Relaxed structures: amorphous Ti64Y36

A learned potential made each cell by melting and quenching, and DFT then relaxed it at 0 K.

A cell of the glass, with its volume free (Ti64Y36), relaxed in r2SCAN:
100
Lattice="13.1577 0 0 0 13.1577 0 0 0 13.1577" pbc="T T T"
Ti 12.801 9.974 0.01
Ti 5.141 10.128 0.206
Ti 8.125 7.413 0.291
Ti 10.818 8.112 0.303
Y 10.208 5.009 0.684
Ti 7.813 10.032 0.682
Ti 12.531 1.708 0.795
Ti 8.889 12.612 0.793
Ti 4.322 0.135 1.388
Y 1.841 4.085 1.428
Y 2.373 10.661 1.351
Ti 11.741 12.244 1.437
Y 5.381 7.628 1.858
Ti 6.855 1.266 1.971
Y 7.275 4.522 1.965
Ti 9.944 10.19 2.155
Ti 4.607 2.792 2.256
Ti 6.492 11.809 2.317
Y 2.214 7.504 2.431
Y 1.47 0.489 2.497
Y 10.078 1.672 2.588
Y 12.337 6.287 2.58
Ti 9.355 7.384 2.685
Y 12.784 9.659 3.04
Ti 3.84 5.008 3.707
Ti 8.788 12.057 3.84
Y 13.123 3.126 3.877
Ti 5.095 0.441 4.014
Y 7.367 9.215 3.974
Y 4.221 10.42 4.038
Y 9.758 4.65 4.393
Ti 6.358 6.044 4.513
Ti 3.065 2.419 4.592
Y 11.893 12.618 4.737
Ti 5.661 3.261 4.792
Ti 10.187 9.942 4.859
Ti 1.548 5.858 5.009
Ti 3.902 7.403 5.078
Y 7.976 1.393 5.223
Y 11.781 7.343 5.697
Y 1.333 9.166 5.835
Ti 6.794 11.715 5.896
Y 2.212 12.45 5.862
Ti 8.728 7.036 5.959
Ti 4.751 5.286 6.436
Ti 0.832 1.794 6.541
Ti 12.855 4.546 6.474
Ti 7.522 4.549 6.588
Ti 6.173 7.85 6.591
Ti 9.486 12.094 6.643
Y 10.983 2.14 6.705
Y 4.937 1.098 6.851
Ti 2.391 3.942 6.932
Ti 8.609 9.578 7.152
Ti 11.43 10.161 7.243
Ti 10.148 5.252 7.342
Ti 2.569 6.716 7.497
Y 4.22 10.165 7.521
Ti 12.943 12.538 7.863
Ti 7.754 6.532 8.464
Ti 10.264 7.791 8.617
Ti 7.535 11.677 8.578
Y 7.856 1.63 8.663
Ti 0.179 3.335 8.735
Ti 0.501 9.713 8.673
Y 12.983 6.535 8.844
Y 2.675 1.65 9.022
Ti 4.976 6.996 9.012
Ti 10.576 0.266 9.143
Y 5.524 3.893 9.087
Ti 6.778 8.987 9.149
Ti 9.852 10.669 9.48
Ti 2.027 11.874 9.483
Y 10.301 3.501 9.708
Ti 2.637 8.164 9.683
Y 5.219 12.872 9.909
Ti 13.056 0.945 10.232
Y 2.563 4.979 10.223
Ti 12.445 11.512 10.333
Ti 4.384 9.968 10.649
Ti 11.745 8.841 10.768
Ti 8.916 8.417 10.935
Ti 10.78 6.378 11.055
Ti 8.536 12.735 11.052
Ti 1.463 9.924 11.219
Y 7.73 5.382 11.283
Ti 7.164 10.496 11.266
Ti 5.928 7.945 11.682
Y 12.684 3.679 11.864
Ti 11.107 0.244 12.068
Ti 3.239 12.066 12.051
Y 5.67 2.249 12.23
Y 2.406 1.867 12.339
Ti 3.327 8.218 12.45
Ti 10.209 10.672 12.385
Y 8.97 2.261 12.529
Y 0.558 6.973 12.47
Ti 0.512 12.605 12.689
Y 4.492 5.276 12.89
Ti 6.277 12.482 12.892

A cell of the glass, with its volume free (Ti64Y36), relaxed in r2SCAN:
100
Lattice="13.1476 0 0 0 13.1476 0 0 0 13.1476" pbc="T T T"
Y 0.251 0.692 0.128
Ti 9.309 4.317 0.076
Y 2.261 9.116 0.054
Ti 7.14 12.423 0.085
Ti 10.446 8.837 0.728
Ti 11.299 5.991 0.793
Ti 7.8 7.497 0.991
Y 5.377 9.259 1.123
Ti 8.735 1.258 1.334
Ti 6.045 1.323 1.616
Ti 10.942 2.743 1.572
Ti 4.405 3.632 1.647
Ti 7.115 3.808 1.551
Ti 10.952 12.871 1.627
Y 1.412 5.617 1.724
Ti 12.88 7.977 1.99
Ti 12.327 10.518 2.044
Y 2.044 11.593 2.056
Y 8.527 10.833 2.186
Ti 9.04 5.71 2.405
Y 0.502 2.689 2.715
Y 3.277 1.259 2.957
Y 5.361 6.234 2.988
Ti 11.362 4.848 3.341
Y 5.386 11.528 3.328
Ti 12.951 12.798 3.516
Ti 9.045 3.191 3.644
Y 2.511 8.465 3.553
Ti 7.506 8.244 3.743
Ti 5.996 3.148 3.844
Y 10.529 8.08 3.916
Ti 10.885 1.142 4.088
Ti 10.73 11.349 4.149
Y 7.82 0.409 4.357
Ti 13.054 10.186 4.588
Ti 7.749 5.291 4.786
Y 2.876 4.122 4.916
Y 0.061 6.318 5.131
Ti 7.89 10.247 5.345
Ti 1.062 1.287 5.535
Ti 12.269 3.283 5.469
Y 2.546 11.555 5.527
Y 4.525 0.967 5.833
Y 5.151 8.833 5.807
Ti 10.221 5.451 5.863
Ti 12.206 12.566 6.043
Ti 9.802 2.502 6.237
Ti 7.034 2.833 6.242
Ti 8.199 7.489 6.585
Ti 1.043 9.013 6.55
Ti 6.276 11.694 6.557
Y 5.576 5.523 6.734
Y 11.133 9.33 7.034
Y 9.408 12.445 7.227
Ti 1.001 3.369 7.549
Y 2.794 6.778 7.539
Ti 12.227 1.544 7.718
Ti 1.832 0.6 7.818
Ti 8.251 4.683 7.77
Ti 0.638 11.268 7.956
Ti 6.673 0.782 8.062
Ti 11.023 3.952 8.118
Ti 3.056 9.879 8.23
Y 4.071 2.914 8.369
Y 12.957 6.121 8.516
Ti 4.178 12.405 8.524
Ti 10.033 6.519 8.598
Y 7.597 9.841 8.729
Ti 9.168 2.094 8.857
Ti 5.24 7.88 8.871
Ti 0.667 9.041 9.33
Ti 7.678 6.916 9.462
Ti 6.749 3.062 9.725
Y 11.818 12.514 9.777
Ti 12.895 3.129 10.02
Ti 5.466 5.506 10.165
Y 10.561 9.189 10.35
Ti 2.172 11.17 10.374
Y 7.989 12.727 10.385
Ti 5.214 0.988 10.517
Ti 8.771 4.55 10.468
Ti 3.109 8.193 10.452
Y 1.863 1.108 10.573
Y 2.24 4.901 10.555
Y 5.055 10.638 10.96
Ti 11.175 4.878 11.154
Ti 6.145 7.881 11.477
Y 10.531 1.723 11.752
Y 13.13 7.127 11.942
Ti 4.95 3.329 11.986
Ti 9.24 6.861 11.952
Y 12.829 10.757 12.225
Ti 7.285 2.06 12.375
Ti 6.919 5.388 12.494
Ti 8.036 9.673 12.49
Ti 9.886 11.516 12.543
Ti 12.937 3.823 12.806
Y 4.04 6.183 12.958
Y 3.947 13.103 12.984
Ti 2.443 2.878 13.138

A cell of the glass, with its volume free (Ti64Y36), relaxed in r2SCAN:
100
Lattice="13.1632 0 0 0 13.1632 0 0 0 13.1632" pbc="T T T"
Ti 10.389 12.68 0.771
Ti 10.988 6.567 0.925
Ti 6.057 6.812 0.868
Ti 6.565 9.759 0.865
Ti 1.502 11.296 1.057
Ti 6.805 3.959 1.29
Ti 3.051 0.634 1.363
Y 12.978 1.271 1.356
Ti 8.545 1.687 1.404
Ti 1.774 3.828 1.41
Ti 4.31 11.562 1.4
Ti 6.04 0.725 1.492
Ti 4.29 2.944 1.796
Ti 10.696 3.764 1.824
Ti 9.141 9.253 2.092
Ti 8.092 11.965 2.067
Ti 12.868 5.382 2.406
Ti 3.695 5.573 2.369
Ti 8.762 6.18 2.403
Y 3.905 8.702 2.448
Y 11.746 10.906 2.529
Y 0.679 8.448 2.62
Ti 10.399 1.308 3.2
Ti 6.895 8.065 3.362
Ti 6.32 5.447 3.607
Ti 10.95 7.776 3.552
Ti 6.056 2.719 3.678
Ti 8.674 3.576 3.674
Ti 4.713 0.346 3.773
Ti 12.45 2.978 3.885
Y 2.228 11.622 3.907
Ti 7.621 0.744 3.953
Ti 12.563 0.118 4.136
Y 2.117 2.196 4.078
Y 6.118 10.803 4.094
Ti 10.91 5.06 4.267
Ti 9.921 12.174 4.544
Y 1.417 5.929 4.714
Ti 4.132 4.328 4.815
Ti 4.398 6.868 4.923
Ti 9.022 9.73 4.884
Y 8.74 6.658 5.536
Y 12.464 10.16 5.527
Y 10.864 1.546 6.17
Ti 11.891 7.095 6.171
Y 7.619 2.793 6.437
Y 0.95 0.041 6.649
Y 4.441 1.983 6.616
Ti 5.908 5.445 6.61
Y 2.601 8.692 6.711
Y 6.426 8.826 6.742
Y 4.19 11.858 6.817
Y 7.614 12.268 6.755
Y 0.74 3.516 7.05
Ti 3.28 5.365 7.176
Y 10.364 4.475 7.37
Ti 10.071 8.908 7.471
Y 10.863 11.746 7.887
Ti 0.766 6.46 8.154
Ti 12.913 8.802 8.232
Ti 11.182 6.93 8.865
Ti 4.776 7.015 8.884
Y 9.23 1.42 9.209
Y 7.951 6.869 9.167
Y 1.553 11.256 9.268
Y 2.932 1.281 9.375
Y 5.703 3.841 9.428
Y 12.657 0.862 9.72
Y 4.662 10.169 9.667
Y 6.133 0.349 9.754
Ti 2.372 8.06 9.842
Y 8.046 10.644 9.833
Y 12.43 4.235 10.018
Y 2.594 4.908 10.214
Ti 8.808 4.142 10.292
Ti 12.117 10.24 10.343
Ti 10.058 8.626 10.583
Ti 12.946 7.463 10.777
Ti 10.344 12.299 11.129
Ti 10.436 6.147 11.348
Ti 6.479 8.534 11.56
Ti 4.348 7.043 11.734
Ti 6.8 5.521 11.768
Ti 7.324 2.611 11.998
Ti 1.348 9.698 11.968
Y 1.676 2.187 12.131
Ti 2.947 12.35 12.074
Y 10.54 2.101 12.168
Ti 5.722 11.791 12.249
Ti 13.105 12.084 12.16
Ti 4.669 1.628 12.365
Ti 4.068 9.734 12.598
Ti 8.118 13.038 12.622
Ti 8.991 10.487 12.836
Ti 4.356 4.588 12.867
Ti 12.402 4.525 13.011
Ti 9.109 4.671 13.033
Ti 8.552 7.661 12.983
Y 1.615 6.598 13.136
Y 11.761 9.285 13.059

A cell of the glass, with its volume free (Ti64Y36), relaxed in r2SCAN:
100
Lattice="13.1664 0 0 0 13.1664 0 0 0 13.1664" pbc="T T T"
Y 1.582 2.03 0.149
Ti 5.213 7.097 0.13
Ti 6.982 9.264 0.104
Y 2.065 8.211 0.269
Ti 11.384 11.679 0.515
Ti 4.525 10.075 0.682
Y 4.182 0.093 0.778
Ti 11.165 6.934 0.887
Y 5.733 3.461 1.001
Y 0.771 5.47 1.147
Ti 9.111 12.879 1.243
Y 8.037 6.236 1.364
Y 1.19 11.406 1.576
Y 11.903 1.24 1.811
Y 9.01 2.951 1.996
Ti 6.731 11.278 1.975
Y 9.449 9.478 2.071
Ti 6.808 0.788 2.362
Y 3.867 5.695 2.549
Ti 6.001 8.511 2.482
Y 11.28 5.23 3.13
Y 12.666 8.597 3.141
Ti 0.397 3.392 3.564
Y 3.524 2.402 3.702
Y 2.899 8.521 3.673
Y 11.027 12.031 3.696
Y 4.119 11.507 3.805
Ti 6.691 5.79 3.996
Ti 6.617 2.987 4.059
Y 0.868 0.467 4.248
Ti 8.799 1.214 4.394
Ti 1.211 5.953 4.555
Ti 9.048 4.262 4.772
Y 9.27 7.484 4.86
Y 8.218 11.041 4.897
Ti 11.409 2.25 4.975
Y 5.824 8.642 5.54
Y 6.11 0.248 5.585
Ti 12.29 4.838 5.866
Y 4.126 5.441 5.9
Ti 11.267 10.028 5.946
Y 1.034 10.824 5.873
Ti 1.564 3.511 5.982
Ti 12.651 7.681 6.151
Ti 7.893 2.816 6.537
Ti 7.389 5.6 6.531
Ti 11.657 12.794 6.633
Ti 8.97 0.03 7.045
Ti 4.365 11.105 7.043
Y 2.802 0.523 7.133
Y 2.65 8.407 7.236
Ti 0.018 1.457 7.253
Ti 1.183 5.708 7.328
Ti 10.387 2.384 7.395
Ti 9.91 5.138 7.362
Y 5.224 2.88 7.57
Ti 10.284 8.184 7.615
Ti 7.265 10.814 7.678
Ti 7.492 8.004 8.053
Ti 12.652 3.69 8.327
Ti 12.628 9.335 8.312
Ti 10.072 10.975 8.26
Ti 11.952 6.396 8.867
Ti 5.336 9.461 8.877
Ti 0.164 12.133 8.94
Ti 8.27 1.75 9.044
Y 2.423 3.49 9.066
Ti 7.675 4.367 9.074
Y 5.664 12.879 9.117
Y 5.025 6.206 9.246
Ti 10.84 0.586 9.256
Ti 2.891 10.577 9.412
Ti 9.18 6.53 9.581
Ti 10.47 3.821 9.931
Ti 8.13 9.858 10.04
Y 1.636 7.268 10.129
Ti 10.752 8.7 10.22
Ti 8.564 12.525 10.292
Ti 12.982 1.843 10.434
Y 2.651 0.368 10.493
Ti 0.142 4.626 10.719
Ti 0.484 10.02 10.815
Ti 11.224 11.332 10.761
Y 5.372 2.327 11.06
Ti 7.132 7.71 11.067
Ti 4.387 8.691 11.315
Ti 5.698 10.914 11.403
Ti 6.792 5.094 11.734
Ti 12.2 6.822 11.713
Ti 0.157 12.623 11.888
Y 8.435 2.439 12.03
Ti 9.691 5.54 11.999
Ti 10.641 0.461 12.076
Y 3.282 4.908 12.131
Ti 2.865 10.976 12.083
Ti 9.016 10.885 12.426
Ti 9.614 8.195 12.496
Ti 6.955 12.879 12.795
Y 11.643 3.603 12.911
Ti 12.189 9.295 13.002

A cell of the glass, with its volume free (Ti64Y36), relaxed in r2SCAN:
100
Lattice="13.1819 0 0 0 13.1819 0 0 0 13.1819" pbc="T T T"
Y 8.134 0.249 0.103
Ti 12.637 2.813 0.424
Ti 7.28 4.559 0.417
Y 2.678 8.649 0.381
Y 13.124 11.567 0.407
Ti 4.796 0.396 0.52
Y 12.416 8.398 0.505
Y 6.248 10.17 0.452
Ti 9.725 2.979 0.812
Ti 1.619 1.002 1.037
Ti 3.897 2.91 1.202
Ti 6.77 7.024 1.156
Ti 13.128 5.477 1.274
Y 9.926 6.126 1.326
Y 9.782 10.532 1.721
Y 11.349 0.573 1.933
Ti 6.453 2.278 1.881
Ti 2.46 5.895 2.149
Ti 5.258 4.969 2.447
Ti 1.277 3.466 2.554
Y 2.851 11.557 2.596
Ti 7.827 4.979 3.109
Ti 11.429 7.959 3.207
Y 6.691 12.113 3.186
Y 4.377 8.049 3.299
Ti 1.206 8.273 3.316
Y 7.848 8.471 3.421
Y 11.488 3.676 3.462
Y 3.927 1.548 3.741
Y 8.653 1.859 3.702
Ti 0.851 1.023 3.762
Y 12.715 10.998 3.937
Ti 0.307 5.805 4.091
Ti 3.599 4.947 4.527
Ti 9.869 12.369 4.502
Ti 6.052 3.489 4.759
Ti 10.116 9.506 4.994
Ti 6.173 6.069 5.064
Ti 2.702 9.816 5.25
Ti 1.39 3.397 5.289
Y 9.88 6.254 5.32
Ti 12.466 7.996 5.418
Ti 4.343 12.225 5.58
Ti 6.448 0.702 5.713
Ti 2.036 7.131 5.708
Ti 5.514 9.886 5.671
Ti 7.891 11.081 5.966
Y 11.608 1.358 6.19
Y 1.414 12.752 6.333
Y 8.638 3.412 6.454
Ti 12.443 4.528 6.521
Ti 7.617 8.197 6.47
Ti 4.64 7.716 6.677
Ti 10.636 11.458 6.719
Ti 8.722 0.231 6.883
Y 3.739 1.902 6.929
Ti 4.696 4.916 7.122
Y 0.273 9.929 7.404
Ti 1.781 5.036 7.473
Ti 10.185 8.675 7.522
Ti 3.633 10.467 7.66
Ti 7.429 5.862 7.8
Ti 12.791 7.001 7.801
Ti 6.038 12.19 7.849
Ti 0.828 2.491 8.032
Ti 6.287 9.484 8.397
Ti 10.292 6.14 8.546
Ti 8.683 10.89 8.625
Y 6.377 2.406 8.733
Y 2.456 7.705 8.806
Ti 12.747 4.748 9.083
Ti 5.338 6.885 9.215
Y 12.189 12.611 9.19
Ti 9.184 3.998 9.338
Y 2.619 13.104 9.405
Ti 11.637 2.362 9.485
Ti 8.315 7.968 9.6
Y 9.008 0.646 9.736
Y 3.46 4.017 9.873
Ti 6.69 4.952 10.253
Y 11.367 8.268 10.369
Y 1.026 10.216 10.722
Ti 0.642 3.213 10.835
Y 4.281 9.861 10.781
Y 5.756 12.967 10.808
Ti 7.424 10.27 10.891
Y 1.047 6.326 11.393
Ti 8.628 5.945 11.468
Y 10.311 11.269 11.541
Ti 8.455 3.003 11.602
Ti 6.486 7.766 11.641
Ti 0.478 0.741 11.69
Y 11.239 4.777 11.704
Ti 3.152 1.667 11.923
Ti 10.84 1.402 12.092
Ti 5.764 2.569 12.334
Ti 2.612 12.304 12.444
Y 4.473 5.717 12.571
Ti 8.803 8.468 12.56
Ti 1.914 3.885 13.179

A cell of the glass, with its volume free (Ti64Y36), relaxed in r2SCAN:
100
Lattice="13.1607 0 0 0 13.1607 0 0 0 13.1607" pbc="T T T"
Ti 0.896 9.139 0.167
Ti 7.417 4.062 0.33
Ti 4.906 4.467 0.349
Ti 10.644 0.121 0.499
Ti 0.324 0.602 0.506
Ti 3.123 1.873 0.7
Ti 9.248 10.927 0.652
Ti 9.684 5.179 0.824
Y 12.581 6.321 0.791
Ti 11.703 3.035 0.938
Ti 5.951 1.864 1.13
Y 5.754 12.043 1.704
Ti 2.954 9.812 1.897
Ti 0.473 11.1 1.892
Y 2.402 4.948 2.11
Y 7.497 9.255 2.061
Ti 8.477 2.296 2.198
Ti 11.298 9.647 2.246
Ti 7.472 6.014 2.258
Ti 9.932 7.219 2.566
Ti 0.955 2.128 2.666
Ti 8.708 12.732 2.744
Y 4.673 7.321 2.816
Ti 0.671 8.396 2.784
Ti 6.073 3.724 2.912
Ti 11.473 12.353 2.937
Y 2.772 12.745 2.902
Ti 11.021 1.984 3.261
Ti 3.815 2.321 3.464
Ti 9.447 4.578 3.459
Y 12.628 4.578 3.813
Ti 6.434 1.151 3.943
Ti 12.611 10.415 4.462
Y 5.465 10.356 4.571
Ti 4.196 4.845 4.749
Y 9.538 10.379 4.722
Ti 8.758 2.488 4.997
Y 7.911 7.611 4.977
Ti 10.17 0.225 5.074
Y 2.054 6.833 5.148
Y 11.663 7.561 5.069
Y 2.281 10.092 5.085
Ti 7.065 4.689 5.167
Y 0.27 0.297 5.298
Ti 2.238 2.896 5.612
Ti 5.17 2.789 5.821
Ti 11.49 2.609 5.897
Y 3.991 0.123 6.049
Y 7.46 12.478 6.266
Y 9.775 5.103 6.449
Y 5.07 7.361 6.556
Ti 11.542 11.538 7.031
Y 0.179 5.135 7.229
Ti 10.381 0.949 7.632
Ti 10.128 9.181 7.623
Y 0.28 8.882 7.667
Y 7.516 2.238 7.827
Ti 7.212 9.646 7.844
Y 3.519 4.422 7.933
Y 4.108 10.319 7.857
Ti 6.597 5.026 7.982
Ti 8.348 7.199 8.02
Y 1.294 12.022 8.384
Y 0.505 2.133 8.669
Ti 9.374 11.65 8.66
Y 3.972 1.441 9.024
Y 10.501 3.444 9.159
Y 2.907 7.36 9.232
Y 11.131 6.848 9.411
Ti 6.378 7.379 9.474
Y 6.459 12.305 9.512
Ti 11.629 10.317 9.716
Ti 11.567 12.934 9.654
Ti 8.74 9.193 10.015
Ti 9.083 0.967 10.349
Ti 5.111 9.38 10.422
Ti 3.526 11.869 10.547
Y 8.237 5.216 10.639
Ti 5.135 5.306 10.73
Y 0.707 5.106 10.75
Ti 2.191 9.89 10.873
Ti 13.141 8.372 11.052
Y 6.232 2.517 11.181
Ti 9.742 11.81 11.423
Ti 0.308 11.922 11.386
Ti 1.894 1.048 11.463
Ti 12.006 1.76 11.627
Ti 3.246 3.58 11.55
Ti 11.055 4.485 11.904
Ti 7.152 10.63 11.905
Ti 4.779 0.026 12.23
Y 3.065 7.095 12.596
Y 10.041 8.05 12.613
Ti 9.44 2.403 12.72
Y 6.551 7.43 12.666
Ti 4.487 10.213 12.733
Ti 11.823 10.633 12.876
Ti 7.833 0.102 13.044
Ti 0.985 3.177 13.115
Ti 2.398 11.804 13.088
